Relaxed point defects in CaB2C4 (Amm2)

Each is one defect in a periodic cell, named by the atoms that it adds and removes. Nearby atoms may have rearranged, and its site needn't be the most stable one. Unless it was free, the lattice is the bulk crystal's, which may come from another functional.

Ca in place of one C atom (B24C47Ca13, charge +2), loosely relaxed in r2SCAN:
84
Lattice="-4.3911 0 9.1185 -4.3911 7.922 -4.5593 -4.3911 -7.922 -4.5593" pbc="T T T"
Ca -8.738 -1.004 -7.036
B -6.658 -2.637 -6.01
B -6.589 2.639 -6.012
C -6.629 0.016 -5.945
C -6.695 -1.248 -5.309
C -6.585 1.267 -5.31
C -6.577 -3.954 -5.231
C -6.56 3.96 -5.232
Ca -8.798 0.25 -4.124
C -6.584 -3.958 -3.766
C -6.535 3.966 -3.771
B -6.617 -1.331 -3.722
B -6.531 1.346 -3.725
C -6.571 -5.218 -3.037
C -6.594 -2.697 -3.027
C -10.997 0.011 -2.963
C -6.607 2.709 -3.027
C -6.458 5.23 -3.038
C -6.531 0.008 -2.941
Ca -4.398 -3.969 -2.342
Ca -4.377 3.573 -2.283
B -6.581 -5.282 -1.472
B -6.579 -2.622 -1.461
B -2.202 -2.625 -1.472
C -10.783 0.009 -1.524
C -6.565 0.005 -1.475
C -2.326 0.004 -1.497
B -6.629 2.634 -1.455
B -2.136 2.631 -1.469
B -6.478 5.29 -1.469
C -6.571 -6.643 -0.751
C -2.267 -1.257 -0.763
C -10.859 -1.229 -0.784
C -10.875 1.242 -0.758
C -2.263 1.269 -0.762
C -6.449 6.672 -0.752
C -6.582 -3.956 -0.666
C -6.581 -1.256 -0.744
C -6.583 1.273 -0.742
C -6.565 3.969 -0.665
Ca -4.414 -0.002 0.009
Ca -8.738 0.048 0.069
B -10.971 -1.431 0.68
B -11.088 1.421 0.712
B -6.664 -6.572 0.806
C -6.571 -3.957 0.797
B -6.574 -1.33 0.818
B -2.2 -1.316 0.786
B -6.569 1.347 0.821
B -2.176 1.337 0.795
C -6.574 3.971 0.797
B -6.564 6.595 0.803
C -6.585 -5.217 1.539
C -11.061 -2.672 1.543
C -6.565 -2.693 1.535
C -11.02 2.672 1.547
C -6.58 2.71 1.534
C -6.574 5.236 1.531
C -6.576 0.007 1.616
C -2.198 0.012 1.599
Ca -4.358 -3.858 2.212
Ca -8.775 -3.842 2.191
Ca -8.779 3.938 2.208
Ca -4.38 3.961 2.229
B -6.551 -5.276 3.101
B -6.574 -2.625 3.096
C -6.608 0.004 3.07
C -2.113 0.022 3.074
B -6.585 2.631 3.093
B -6.566 5.286 3.09
C -6.587 -1.262 3.809
C -6.592 1.267 3.808
C -6.574 -3.96 3.899
C -6.592 3.968 3.894
Ca -4.366 -0.039 4.219
Ca -8.771 -0.063 4.495
C -6.598 3.961 5.345
C -6.589 -3.966 5.353
B -6.563 -1.338 5.368
B -6.547 1.334 5.361
C -6.581 -2.706 6.094
C -6.519 2.708 6.089
C -6.591 0.002 6.166
Ca -4.35 0.157 7.871

Ca in place of one C atom (B24C47Ca13, charge +4), loosely relaxed in r2SCAN:
84
Lattice="-4.3911 0 9.1185 -4.3911 7.922 -4.5593 -4.3911 -7.922 -4.5593" pbc="T T T"
C -6.57 -0.226 -6.174
B -6.55 -2.695 -6.07
B -6.571 2.727 -6.066
C -6.603 -3.989 -5.25
C -6.496 -1.298 -5.329
C -6.606 3.965 -5.216
Ca -8.792 -0.561 -4.591
C -6.695 -3.978 -3.802
B -6.514 -1.361 -3.761
C -6.633 3.998 -3.751
B -6.632 1.353 -3.643
C -6.626 -5.223 -3.06
C -6.679 -2.699 -3.06
Ca -4.4 -3.719 -2.999
C -10.992 -0.017 -2.951
C -6.547 -0.002 -3.004
C -6.684 2.722 -3.033
C -6.573 5.232 -3.03
Ca -4.379 3.844 -2.382
B -6.543 -5.293 -1.507
B -6.57 -2.63 -1.493
B -2.198 -2.629 -1.497
C -10.971 -0.014 -1.497
C -6.569 -0.002 -1.511
C -2.194 -0.014 -1.509
B -6.606 2.616 -1.46
B -2.18 2.6 -1.495
B -6.512 5.295 -1.465
C -6.458 -6.673 -0.766
C -10.967 -1.271 -0.769
C -6.563 -1.266 -0.783
C -2.202 -1.272 -0.758
C -2.186 1.246 -0.766
C -6.584 1.251 -0.772
C -6.647 6.651 -0.759
C -6.504 -3.961 -0.692
C -10.957 1.251 -0.747
C -6.508 3.957 -0.679
Ca -8.753 -0.025 -0.079
Ca -4.375 -5.222 -0.048
Ca -4.383 0.005 -0.048
B -6.506 -6.618 0.81
C -6.489 -3.954 0.789
B -10.962 -1.385 0.77
B -6.576 -1.339 0.79
B -2.189 -1.329 0.797
B -10.958 1.317 0.79
B -6.578 1.323 0.797
B -2.186 1.326 0.792
C -6.543 3.947 0.781
B -6.663 6.573 0.812
C -6.44 -5.229 1.531
C -10.96 -2.722 1.51
C -6.578 -2.702 1.521
C -6.571 2.688 1.512
C -6.562 5.212 1.519
C -10.974 -0.019 1.591
C -6.585 -0.01 1.588
C -2.168 -0.001 1.597
C -10.914 2.67 1.552
Ca -8.746 -4.055 2.085
Ca -4.4 3.905 2.304
Ca -8.715 4.002 2.293
Ca -4.395 -3.626 2.73
C -6.577 -0.012 3.048
B -6.542 -5.308 3.09
B -6.671 -2.632 3.088
C -2.164 -0.009 3.052
B -6.576 2.609 3.072
B -6.555 5.282 3.08
C -6.606 -1.27 3.795
C -6.569 1.249 3.787
C -6.626 -3.978 3.896
C -6.567 3.945 3.872
Ca -8.779 0.137 4.407
Ca -4.385 0.079 4.497
C -6.492 -3.973 5.35
C -6.576 3.933 5.324
B -6.573 -1.339 5.352
B -6.582 1.313 5.352
C -6.497 -2.709 6.078
C -6.571 2.678 6.065
C -6.591 -0.014 6.153
Ca -4.397 -0.021 9.039

Ca in place of one C atom (B24C47Ca13, charge +6), loosely relaxed in r2SCAN:
84
Lattice="-4.3911 0 9.1185 -4.3911 7.922 -4.5593 -4.3911 -7.922 -4.5593" pbc="T T T"
Ca -8.699 -0.967 -7.288
B -6.682 -2.672 -6.008
B -6.588 2.658 -6.009
C -6.68 0.004 -5.654
C -6.741 -1.285 -5.308
C -6.598 1.282 -5.298
C -6.565 -3.968 -5.217
C -6.552 3.962 -5.219
Ca -4.334 -0.04 -4.493
Ca -8.839 0.226 -4.118
C -6.57 -3.976 -3.753
C -6.513 3.967 -3.761
B -6.632 -1.347 -3.642
B -6.546 1.344 -3.647
C -6.536 -5.23 -3.025
C -6.606 -2.72 -3.022
C -11.068 -0.005 -2.964
C -6.602 2.715 -3.02
C -6.425 5.222 -3.025
C -6.561 -0.001 -2.925
Ca -4.406 -3.9 -2.293
Ca -4.367 3.5 -2.256
B -6.556 -5.29 -1.461
B -2.192 -2.623 -1.451
C -10.921 -0.007 -1.546
C -6.592 -0.004 -1.453
C -2.283 -0.02 -1.463
B -6.42 5.278 -1.455
B -6.607 -2.622 -1.443
B -6.633 2.621 -1.435
B -2.132 2.617 -1.441
C -10.897 -1.225 -0.81
C -10.905 1.222 -0.802
C -6.551 -6.649 -0.741
C -6.594 -3.965 -0.659
C -6.611 -1.263 -0.735
C -2.258 -1.267 -0.735
C -6.606 1.261 -0.734
C -2.276 1.255 -0.732
C -6.551 3.96 -0.655
C -6.366 6.656 -0.74
Ca -4.425 -0.006 0.019
Ca -8.737 0.038 0.063
B -10.942 -1.81 0.459
B -11.012 1.718 0.529
B -6.704 -6.57 0.797
C -6.595 -3.948 0.801
B -6.594 -1.333 0.826
B -2.218 -1.332 0.805
B -6.599 1.334 0.83
B -2.175 1.326 0.818
C -6.56 3.948 0.808
B -6.546 6.564 0.809
C -6.67 -5.222 1.542
C -11.089 -2.774 1.549
C -6.544 -2.695 1.535
C -6.593 2.694 1.538
C -6.551 5.22 1.546
C -6.624 -0.002 1.622
C -2.197 -0.001 1.628
C -10.998 2.734 1.557
Ca -4.344 -3.857 2.191
Ca -8.762 -3.62 2.216
Ca -4.367 3.877 2.231
Ca -8.76 3.994 2.23
B -6.573 -5.238 3.102
B -6.552 -2.616 3.098
C -6.644 -0.005 3.078
C -2.071 0.01 3.086
B -6.584 2.603 3.093
B -6.55 5.238 3.111
C -6.615 -1.266 3.818
C -6.582 1.244 3.816
C -6.557 -3.931 3.907
C -6.562 3.911 3.913
Ca -4.359 -0.174 4.066
C -6.578 -3.898 5.362
B -6.55 -1.332 5.376
B -6.489 1.292 5.367
C -6.553 3.859 5.363
C -6.57 -2.68 6.107
C -6.423 2.647 6.115
C -6.561 -0.018 6.186
Ca -4.448 0.926 7.349

Ca in place of one C atom (B24C47Ca13, charge -2), loosely relaxed in r2SCAN:
84
Lattice="-4.3911 0 9.1185 -4.3911 7.922 -4.5593 -4.3911 -7.922 -4.5593" pbc="T T T"
Ca -8.527 -0.63 -6.946
B -6.531 2.657 -6.063
B -6.79 -2.664 -5.924
C -6.699 1.373 -5.332
C -6.458 -3.997 -5.185
C -6.515 3.983 -5.232
C -7.373 -1.504 -5.092
Ca -8.829 0.137 -4.054
B -6.554 1.279 -3.784
C -6.535 3.948 -3.778
C -6.439 -4.007 -3.729
B -6.761 -1.442 -3.691
C -6.587 2.678 -3.052
C -6.498 -5.266 -3.001
C -6.399 -2.753 -2.987
C -6.571 -0.041 -2.961
C -6.498 5.217 -3.025
C -11.065 0.003 -2.92
Ca -8.676 -3.861 -2.436
Ca -4.303 -4.082 -2.304
Ca -4.381 3.752 -2.26
B -2.168 -2.607 -1.477
C -10.781 0.018 -1.467
C -6.497 -0.012 -1.501
C -2.31 0.004 -1.482
B -6.592 2.614 -1.473
B -2.128 2.613 -1.452
B -6.549 5.285 -1.461
B -6.56 -5.31 -1.447
B -6.44 -2.649 -1.44
C -10.823 1.297 -0.757
C -6.498 1.259 -0.757
C -6.623 -6.667 -0.722
C -6.528 -3.975 -0.655
C -6.494 -1.268 -0.744
C -2.216 -1.257 -0.746
C -10.798 -1.245 -0.718
C -2.223 1.256 -0.735
C -6.587 3.955 -0.668
C -6.593 6.654 -0.729
Ca -8.652 0.045 -0.045
Ca -4.362 -0.014 -0.021
B -6.709 -6.586 0.833
C -6.576 -3.963 0.803
B -6.544 -1.329 0.812
B -2.151 -1.335 0.805
B -6.509 1.347 0.812
B -2.132 1.305 0.821
B -10.81 1.372 0.805
C -6.546 3.97 0.802
B -6.66 6.589 0.829
B -10.814 -1.298 0.869
C -6.612 -5.214 1.54
C -6.581 -2.689 1.53
C -6.517 2.71 1.537
C -10.872 2.752 1.5
C -6.554 5.232 1.546
C -11.081 -2.669 1.584
C -6.56 0.013 1.614
C -2.214 -0.016 1.63
C -10.631 0.088 1.588
Ca -8.812 -3.906 2.187
Ca -4.383 -3.92 2.213
Ca -8.737 4.005 2.245
B -6.567 -5.266 3.1
B -6.618 -2.605 3.089
C -6.686 0.023 3.072
C -2.198 -0.007 3.096
B -6.546 2.646 3.106
B -6.5 5.307 3.125
C -6.702 -1.237 3.808
C -6.684 1.277 3.812
C -6.57 -3.925 3.883
Ca -9.214 -0.274 3.899
C -6.519 3.976 3.917
Ca -4.468 -0.003 4.234
C -6.539 -3.919 5.343
B -6.678 -1.3 5.367
B -6.677 1.338 5.37
C -6.609 3.982 5.383
C -6.592 -2.665 6.083
C -6.606 2.71 6.099
C -6.647 0.017 6.175
Ca -4.343 0.113 7.836

Ca in place of one C atom (B24C47Ca13, charge +3, atomic moments summing to 0.4 μB), loosely relaxed in r2SCAN:
84
Lattice="-4.3911 0 9.1185 -4.3911 7.922 -4.5593 -4.3911 -7.922 -4.5593" pbc="T T T"
Ca -8.729 -1.041 -7.039
B -6.65 -2.638 -6.011
B -6.588 2.641 -6.015
C -6.654 0.019 -5.92
C -6.698 -1.247 -5.307
C -6.583 1.27 -5.307
C -6.562 -3.955 -5.231
C -6.556 3.962 -5.23
Ca -8.798 0.263 -4.122
C -6.577 -3.957 -3.767
C -6.529 3.966 -3.771
B -6.616 -1.333 -3.716
B -6.526 1.347 -3.718
C -6.565 -5.218 -3.039
C -6.591 -2.697 -3.027
C -11.017 0.01 -2.962
C -6.609 2.709 -3.026
C -6.446 5.23 -3.039
C -6.535 0.007 -2.944
Ca -4.398 -3.951 -2.332
Ca -4.376 3.542 -2.275
B -6.574 -5.281 -1.475
B -6.585 -2.621 -1.461
B -2.199 -2.628 -1.473
C -10.822 0.007 -1.527
C -6.571 0.005 -1.477
C -2.352 0.003 -1.496
B -6.634 2.631 -1.455
B -2.132 2.631 -1.468
B -6.468 5.287 -1.469
C -6.571 -6.642 -0.751
C -2.276 -1.258 -0.766
C -10.867 -1.237 -0.788
C -10.879 1.245 -0.767
C -2.287 1.27 -0.762
C -6.432 6.672 -0.754
C -6.581 -3.955 -0.668
C -6.587 -1.255 -0.746
C -6.589 1.269 -0.743
C -6.568 3.966 -0.667
Ca -4.423 -0.009 0.026
Ca -8.733 0.047 0.075
B -10.961 -1.457 0.668
B -11.065 1.439 0.703
B -6.669 -6.566 0.805
C -6.569 -3.952 0.792
B -6.585 -1.331 0.816
B -2.191 -1.319 0.781
B -6.575 1.347 0.821
B -2.182 1.338 0.794
C -6.574 3.967 0.793
B -6.56 6.589 0.801
C -6.587 -5.215 1.535
C -11.058 -2.681 1.541
C -6.561 -2.693 1.532
C -11.011 2.678 1.544
C -6.58 2.709 1.532
C -6.574 5.233 1.528
C -6.589 0.006 1.614
C -2.187 0.01 1.6
Ca -8.767 -3.827 2.185
Ca -4.355 -3.848 2.216
Ca -8.774 3.939 2.213
Ca -4.376 3.957 2.231
B -6.551 -5.271 3.094
B -6.568 -2.624 3.094
C -6.606 0.005 3.069
C -2.111 0.024 3.071
B -6.582 2.629 3.091
B -6.564 5.28 3.085
C -6.581 -1.261 3.807
C -6.585 1.265 3.808
C -6.571 -3.957 3.895
C -6.588 3.964 3.892
Ca -4.37 -0.047 4.242
Ca -8.762 -0.062 4.509
C -6.584 -3.96 5.349
C -6.592 3.952 5.343
B -6.561 -1.337 5.365
B -6.543 1.331 5.362
C -6.576 -2.704 6.09
C -6.507 2.704 6.088
C -6.597 0 6.168
Ca -4.395 0.223 7.882

Ca in place of one C atom (B24C47Ca13, charge +1, atomic moments summing to 0.4 μB), loosely relaxed in r2SCAN:
84
Lattice="-4.3911 0 9.1185 -4.3911 7.922 -4.5593 -4.3911 -7.922 -4.5593" pbc="T T T"
Ca -8.717 -0.981 -7.064
B -6.671 -2.633 -6.006
B -6.595 2.638 -6.007
C -6.671 0.018 -5.938
C -6.697 -1.252 -5.302
C -6.594 1.273 -5.302
C -6.578 -3.956 -5.23
C -6.558 3.962 -5.229
Ca -8.793 0.204 -4.122
C -6.584 -3.961 -3.766
C -6.528 3.969 -3.768
B -6.596 -1.334 -3.719
B -6.523 1.349 -3.724
C -6.578 -5.218 -3.034
C -6.583 -2.699 -3.025
C -11.01 0.011 -2.965
C -6.593 2.711 -3.024
C -6.461 5.233 -3.034
C -6.525 0.006 -2.941
Ca -4.393 -4.003 -2.348
Ca -4.373 3.609 -2.277
B -6.579 -5.284 -1.47
B -6.574 -2.622 -1.46
B -2.204 -2.625 -1.471
C -10.786 0.009 -1.523
C -6.569 0.005 -1.477
C -2.333 0.005 -1.493
B -6.619 2.634 -1.454
B -2.137 2.63 -1.466
B -6.479 5.295 -1.468
C -2.274 -1.258 -0.762
C -10.857 -1.231 -0.787
C -10.876 1.243 -0.761
C -2.272 1.269 -0.759
C -6.453 6.673 -0.751
C -6.559 -6.64 -0.747
C -6.582 -3.954 -0.666
C -6.582 -1.256 -0.743
C -6.582 1.271 -0.74
C -6.568 3.966 -0.666
Ca -4.416 -0.005 0
Ca -8.742 0.051 0.055
B -10.953 -1.424 0.681
B -11.081 1.411 0.713
B -6.652 -6.569 0.806
C -6.572 -3.953 0.795
B -6.578 -1.329 0.819
B -2.201 -1.316 0.788
B -6.569 1.346 0.822
B -2.186 1.336 0.798
C -6.576 3.968 0.794
B -6.573 6.595 0.803
C -6.583 -5.213 1.537
C -11.05 -2.667 1.541
C -6.563 -2.691 1.536
C -11.003 2.669 1.545
C -6.58 2.71 1.535
C -6.574 5.234 1.528
C -6.582 0.007 1.617
C -2.213 0.01 1.602
Ca -4.354 -3.886 2.193
Ca -8.779 -3.842 2.195
Ca -8.782 3.944 2.216
Ca -4.375 3.969 2.222
B -6.558 -5.275 3.1
B -6.57 -2.622 3.097
C -6.61 0.005 3.071
C -2.114 0.022 3.074
B -6.584 2.631 3.093
B -6.565 5.287 3.088
C -6.587 -1.26 3.811
C -6.592 1.268 3.81
C -6.573 -3.96 3.898
C -6.589 3.97 3.893
Ca -4.357 -0.03 4.214
Ca -8.793 -0.052 4.478
C -6.594 3.964 5.346
C -6.577 -3.97 5.354
B -6.568 -1.337 5.369
B -6.553 1.335 5.364
C -6.584 -2.708 6.093
C -6.525 2.709 6.089
C -6.593 0.002 6.167
Ca -4.352 0.144 7.879

Ca in place of one C atom (B24C47Ca13, charge +5, atomic moments summing to 0.6 μB), loosely relaxed in r2SCAN:
84
Lattice="-4.3911 0 9.1185 -4.3911 7.922 -4.5593 -4.3911 -7.922 -4.5593" pbc="T T T"
Ca -8.701 -0.974 -7.231
B -6.676 -2.65 -6.003
B -6.584 2.645 -6.002
C -6.704 0.016 -5.812
C -6.733 -1.263 -5.297
C -6.599 1.273 -5.288
C -6.56 -3.958 -5.218
C -6.548 3.962 -5.22
Ca -4.372 -0.048 -4.541
Ca -8.819 0.23 -4.123
C -6.565 -3.966 -3.754
C -6.514 3.962 -3.761
B -6.627 -1.343 -3.682
B -6.544 1.344 -3.68
C -6.54 -5.225 -3.025
C -6.592 -2.709 -3.018
C -11.061 -0.005 -2.954
C -6.599 2.708 -3.017
C -6.432 5.221 -3.027
C -6.56 -0.001 -2.932
Ca -4.402 -3.914 -2.298
Ca -4.37 3.521 -2.268
B -6.561 -5.289 -1.461
B -2.191 -2.625 -1.454
C -10.901 -0.007 -1.529
C -6.591 -0.003 -1.462
C -2.304 -0.014 -1.467
B -6.433 5.278 -1.459
B -6.596 -2.626 -1.447
B -6.63 2.625 -1.44
B -2.135 2.626 -1.445
C -10.86 -1.244 -0.808
C -10.898 1.23 -0.783
C -6.563 -6.651 -0.741
C -6.588 -3.964 -0.656
C -6.609 -1.264 -0.738
C -2.261 -1.264 -0.741
C -6.599 1.262 -0.738
C -2.296 1.263 -0.737
C -6.552 3.959 -0.656
C -6.386 6.658 -0.742
Ca -4.431 -0.014 0.011
Ca -8.727 0.064 0.065
B -10.921 -1.706 0.535
B -11.035 1.603 0.62
B -6.696 -6.573 0.804
C -6.588 -3.952 0.802
B -6.592 -1.334 0.822
B -2.21 -1.331 0.802
B -6.589 1.333 0.827
B -2.19 1.332 0.816
C -6.561 3.949 0.805
B -6.549 6.569 0.809
C -6.655 -5.226 1.544
C -11.068 -2.75 1.55
C -6.543 -2.697 1.535
C -6.584 2.693 1.536
C -6.555 5.22 1.538
C -6.615 -0.003 1.622
C -2.207 0.002 1.623
C -10.995 2.717 1.559
Ca -4.341 -3.876 2.201
Ca -8.762 -3.668 2.211
Ca -4.361 3.905 2.227
Ca -8.76 3.984 2.233
B -6.569 -5.251 3.102
B -6.549 -2.621 3.098
C -6.638 -0.006 3.078
C -2.089 0.012 3.082
B -6.576 2.604 3.092
B -6.541 5.24 3.098
C -6.613 -1.269 3.817
C -6.587 1.245 3.816
C -6.557 -3.943 3.904
C -6.558 3.921 3.902
Ca -4.368 -0.149 4.108
C -6.575 -3.92 5.358
B -6.564 -1.336 5.376
B -6.513 1.301 5.369
C -6.554 3.883 5.352
C -6.571 -2.692 6.104
C -6.445 2.663 6.109
C -6.582 -0.014 6.184
Ca -4.446 0.866 7.431

B in place of one Ca atom (B25C48Ca11, charge +1), loosely relaxed in r2SCAN:
84
Lattice="-4.3911 0 9.1185 -4.3911 7.922 -4.5593 -4.3911 -7.922 -4.5593" pbc="T T T"
B -8.77 -0.002 -7.611
C -7.265 -0.001 -7.528
B -6.677 -2.631 -6.07
B -6.677 2.628 -6.072
C -6.857 -0.001 -6.025
C -6.596 -3.963 -5.274
C -6.702 -1.259 -5.343
C -6.701 1.257 -5.344
C -6.597 3.959 -5.274
Ca -8.784 0.001 -4.246
C -6.574 -3.969 -3.814
B -6.568 -1.339 -3.779
B -6.567 1.333 -3.779
C -6.573 3.967 -3.814
C -6.462 -5.237 -3.08
C -6.594 -2.707 -3.07
C -6.593 2.703 -3.072
C -6.462 5.235 -3.081
C -11.06 -0.003 -2.973
C -6.534 -0.003 -2.984
Ca -4.384 -3.861 -2.375
Ca -4.386 3.857 -2.377
B -6.485 -5.298 -1.515
B -6.602 -2.634 -1.508
B -2.182 -2.625 -1.506
C -11.143 -0.002 -1.514
C -6.592 -0.001 -1.52
C -2.041 -0.001 -1.528
B -6.602 2.63 -1.51
B -2.181 2.621 -1.507
B -6.486 5.294 -1.515
C -6.466 -6.667 -0.783
C -11.105 -1.259 -0.789
C -6.606 -1.264 -0.789
C -2.068 -1.258 -0.797
C -11.104 1.257 -0.789
C -6.607 1.262 -0.788
C -2.067 1.255 -0.795
C -6.463 6.663 -0.783
C -6.584 -3.971 -0.716
C -6.583 3.967 -0.717
Ca -4.328 0.001 -0.142
Ca -8.87 -0.002 -0.05
C -6.59 -3.967 0.749
B -11.298 -1.366 0.724
B -1.871 -1.359 0.715
B -11.299 1.362 0.724
B -1.877 1.354 0.718
C -6.591 3.965 0.748
B -6.614 -6.592 0.785
B -6.597 -1.337 0.77
B -6.595 1.333 0.771
B -6.613 6.586 0.784
C -6.59 -5.226 1.49
C -11.093 -2.691 1.487
C -6.596 -2.706 1.487
C -11.091 2.688 1.485
C -6.597 2.704 1.487
C -6.591 5.222 1.493
C -6.585 -0.002 1.566
C -1.494 -0.002 1.591
Ca -8.793 -4 2.23
Ca -4.378 -3.907 2.184
Ca -4.38 3.906 2.183
Ca -8.794 4 2.232
C -6.579 -0.002 3.03
B -6.587 -5.303 3.056
B -6.583 -2.634 3.051
C -1.915 -0.002 3.094
B -6.583 2.629 3.05
B -6.589 5.299 3.059
C -6.571 -3.966 3.849
C -6.58 -1.265 3.769
C -6.581 1.261 3.77
C -6.571 3.961 3.847
Ca -8.793 -0.002 4.429
Ca -4.37 -0.005 4.489
C -6.594 -3.966 5.309
B -6.566 -1.335 5.332
B -6.571 1.332 5.334
C -6.594 3.964 5.308
C -6.573 -2.701 6.048
C -6.572 2.7 6.047
C -6.545 -0.002 6.138

B in place of one Ca atom (B25C48Ca11, charge -1), loosely relaxed in r2SCAN:
84
Lattice="-4.3911 0 9.1185 -4.3911 7.922 -4.5593 -4.3911 -7.922 -4.5593" pbc="T T T"
C -6.553 -0.002 -6.081
B -6.543 -2.634 -6.05
B -6.543 2.629 -6.049
C -6.573 -1.269 -5.329
C -6.573 1.264 -5.328
C -6.557 -3.972 -5.25
C -6.556 3.968 -5.25
Ca -8.773 -0.002 -4.708
C -6.575 -3.967 -3.786
B -6.585 -1.337 -3.772
B -6.585 1.332 -3.771
C -6.577 3.963 -3.786
C -6.566 -2.708 -3.052
C -6.567 2.704 -3.053
C -6.61 -5.225 -3.047
C -10.954 -0.003 -2.963
C -6.597 -0.003 -2.974
C -6.614 5.222 -3.047
Ca -4.368 -4.059 -2.386
Ca -4.37 4.055 -2.387
Ca -8.774 -3.937 -2.329
Ca -8.776 3.932 -2.33
C -2.362 -0.002 -1.559
B -6.593 -5.3 -1.488
B -6.564 -2.633 -1.489
B -2.173 -2.627 -1.48
C -10.971 -0.002 -1.495
C -6.606 -0.001 -1.513
B -6.567 2.629 -1.49
B -2.175 2.623 -1.48
B -6.596 5.295 -1.488
C -6.596 -6.664 -0.77
C -10.938 -1.26 -0.77
C -6.599 -1.265 -0.773
C -2.216 -1.225 -0.767
C -2.218 1.222 -0.768
C -10.937 1.257 -0.77
C -6.6 1.263 -0.772
C -6.597 6.661 -0.771
C -6.564 -3.966 -0.693
C -6.565 3.962 -0.693
Ca -8.789 -0.002 -0.064
Ca -4.462 0.001 -0.039
B -1.199 -0.005 0.059
B -6.564 -6.597 0.795
C -6.564 -3.968 0.77
B -10.979 -1.323 0.782
B -6.611 -1.338 0.791
B -2.279 -1.338 0.811
B -10.978 1.319 0.783
B -6.61 1.335 0.792
B -2.275 1.334 0.809
C -6.562 3.964 0.77
B -6.563 6.592 0.794
C -6.554 -5.227 1.509
C -10.928 -2.697 1.508
C -6.576 -2.704 1.51
C -10.926 2.694 1.509
C -6.574 2.701 1.51
C -6.552 5.223 1.51
C -10.919 -0.002 1.594
C -6.622 -0.002 1.589
C -2.386 -0.002 1.593
Ca -8.745 -4.027 2.235
Ca -8.742 4.021 2.236
C -6.59 -0.002 3.047
B -6.543 -5.309 3.08
B -6.571 -2.633 3.072
C -2.251 -0.002 3.054
B -6.569 2.628 3.072
B -6.542 5.305 3.08
C -6.58 -1.265 3.788
C -6.58 1.261 3.789
C -6.555 -3.962 3.874
C -6.553 3.958 3.874
Ca -8.79 -0.003 4.453
Ca -4.392 -0.002 4.578
C -6.552 -3.964 5.338
B -6.61 -1.337 5.344
B -6.611 1.332 5.345
C -6.553 3.96 5.338
C -6.582 -2.694 6.083
C -6.67 -0.002 6.126
C -6.584 2.689 6.083

B in place of one C atom (B25C47Ca12, charge +5), loosely relaxed in r2SCAN:
84
Lattice="-4.3911 0 9.1185 -4.3911 7.922 -4.5593 -4.3911 -7.922 -4.5593" pbc="T T T"
B -6.605 1.252 -6.551
C -6.602 -0.224 -6.157
B -6.583 -2.689 -6.066
B -6.587 2.801 -6.06
C -6.6 -1.305 -5.316
C -6.585 -3.97 -5.238
C -6.588 4.008 -5.22
Ca -8.801 0.039 -4.587
C -6.598 -3.972 -3.785
C -6.597 4.034 -3.77
B -6.605 -1.363 -3.748
B -6.602 1.383 -3.3
C -6.609 2.777 -3.058
C -6.574 -5.216 -3.045
C -6.62 -2.7 -3.043
C -10.969 -0.001 -2.969
C -6.59 -0.034 -2.955
C -6.59 5.252 -3.04
Ca -4.455 -3.879 -2.324
Ca -4.403 3.957 -2.288
B -6.574 -5.295 -1.476
B -6.615 -2.637 -1.469
B -2.212 -2.591 -1.499
C -10.98 -0.02 -1.531
C -6.569 -0.029 -1.459
C -2.25 0.016 -1.513
B -2.212 2.622 -1.496
B -6.584 5.306 -1.471
B -6.612 2.614 -1.45
C -6.566 -6.659 -0.767
C -10.995 -1.269 -0.801
C -6.568 -1.283 -0.752
C -2.241 -1.247 -0.756
C -6.599 1.244 -0.753
C -10.979 1.254 -0.775
C -2.226 1.268 -0.759
C -6.565 6.666 -0.766
C -6.594 -3.967 -0.679
C -6.597 3.965 -0.692
Ca -8.754 -0.084 -0.13
Ca -4.405 0.036 0.031
B -11.002 -1.417 0.705
B -10.982 1.324 0.724
B -6.581 -6.583 0.794
C -6.586 -3.964 0.776
B -6.596 -1.339 0.817
B -2.2 -1.307 0.796
B -6.628 1.326 0.806
B -2.18 1.342 0.799
C -6.583 3.949 0.769
B -6.574 6.582 0.791
C -6.574 -5.225 1.519
C -10.996 -2.709 1.508
C -6.609 -2.713 1.521
C -10.989 -0.067 1.544
C -10.992 2.692 1.542
C -6.615 2.695 1.511
C -6.561 5.219 1.503
C -6.629 -0.009 1.602
C -2.167 0.013 1.595
Ca -8.785 -4.007 2.168
Ca -4.418 -3.901 2.245
Ca -4.401 3.903 2.229
Ca -8.74 4.038 2.183
B -6.585 -5.293 3.062
B -6.63 -2.617 3.066
C -6.629 0 3.055
C -2.169 0.007 3.051
B -6.619 2.62 3.064
B -6.571 5.266 3.053
C -6.633 -1.265 3.805
C -6.62 1.259 3.799
C -6.606 -3.971 3.878
C -6.603 3.953 3.868
Ca -4.39 0.012 4.462
Ca -8.798 0.069 4.533
C -6.61 -3.892 5.298
B -6.618 -1.31 5.346
B -6.606 1.329 5.345
C -6.612 3.934 5.315
C -6.61 -2.692 6.08
C -6.616 2.697 6.076
C -6.62 0.005 6.16
Ca -4.448 -0.024 8.938
